Relaxed structures from a DFT study of the aqueous equilibrium [MoOF4(OH)]⁻ ⇌ [MoO2F4]²⁻ + H⁺

They can include metastable forms and fragments. Learned potentials proposed many of the starting structures.

A dissolved species (4 F, 1 Mo and 2 O atoms, charge -2, singlet), relaxed in B3LYP-D4 in a continuum of water:
7
pbc="F F F"
Mo -0.139 -0.175 0.025
F -0.028 1.643 -0.927
F -0.766 0.896 1.527
F 0.83 -0.818 -1.538
F 1.716 0.483 0.615
O -1.701 -0.423 -0.652
O 0.087 -1.607 0.951

A dissolved species with 12 outer waters (4 F, 24 H, 1 Mo and 14 O atoms, charge -2, singlet), relaxed in B3LYP-D4 in a continuum of water:
43
pbc="F F F"
Mo -0.348 0.074 -2.115
F -1.149 0.558 -0.414
F 1.356 -0.127 -0.895
F 0.777 -0.855 -3.396
F -0.589 -1.885 -1.374
O 0.154 1.651 -2.546
O -1.817 -0.093 -2.959
O 1.264 1.149 3.233
H 0.488 0.614 2.955
H 1.976 0.478 3.348
O -2.33 -2.432 0.616
H -1.729 -2.295 -0.151
H -1.894 -1.916 1.323
O -4.441 -0.817 -0.164
H -5.244 -1.195 0.223
H -3.713 -1.413 0.138
O 1.954 2.01 0.682
H 1.741 1.245 0.104
H 1.715 1.718 1.595
O -2.257 3.774 -0.218
H -1.294 3.924 -0.041
H -2.694 4.589 0.071
O 1.653 -1.797 1.154
H 1.541 -2.677 0.738
H 1.615 -1.175 0.388
O 2.681 -2.864 -2.827
H 2.221 -3.318 -2.09
H 2.072 -2.139 -3.06
O 0.426 4.162 0.093
H 0.974 3.36 0.313
H 0.648 4.812 0.776
O -0.67 -0.594 2.087
H -0.858 -0.072 1.282
H 0.119 -1.127 1.829
O 1.089 -3.811 -0.685
H 0.392 -3.169 -0.965
H 0.653 -4.675 -0.635
O -2.054 3.49 -2.992
H -2.202 3.624 -2.028
H -1.289 2.887 -3.016
O 3.2 -0.87 3.206
H 2.712 -1.313 2.469
H 3.153 -1.49 3.948

A dissolved species with 12 outer waters (4 F, 24 H, 1 Mo and 14 O atoms, charge -2, singlet), relaxed in B3LYP-D4 in a continuum of water:
43
pbc="F F F"
Mo 0.667 -0.733 -1.294
F 1.992 -0.948 0.121
F 1.807 -2.164 -2.223
F -0.576 -1.096 -2.711
F -0.1 -2.452 -0.495
O 1.541 0.49 -2.133
O -0.418 0.2 -0.332
O -2.484 2.107 2.165
H -2.599 2.298 1.208
H -2.421 1.125 2.185
O -2.021 -0.647 1.834
H -1.372 -0.939 2.519
H -1.468 -0.413 1.059
O 1.33 3.248 -2.549
H 2.236 3.59 -2.512
H 1.424 2.282 -2.399
O 0.893 -4.478 -3.212
H 1.231 -3.625 -2.854
H 1.278 -4.54 -4.099
O -0.062 -1.45 3.59
H -0.146 -1.413 4.554
H 0.668 -0.819 3.347
O -0.26 4.205 -0.488
H 0.034 3.684 0.289
H 0.329 3.903 -1.218
O 3.348 0.374 -4.3
H 3.335 1.273 -4.663
H 2.73 0.411 -3.542
O -3.405 -2.865 0.928
H -2.929 -2.076 1.281
H -4.226 -2.904 1.441
O 1.838 0.222 2.636
H 1.991 -0.224 1.779
H 1.316 1.019 2.387
O 0.261 2.256 1.537
H -0.637 2.295 1.94
H 0.132 1.613 0.812
O -2.37 2.377 -0.669
H -1.824 1.569 -0.682
H -1.697 3.098 -0.687
O 0.296 -3.672 1.885
H 0.18 -2.955 2.543
H 0.158 -3.229 1.02
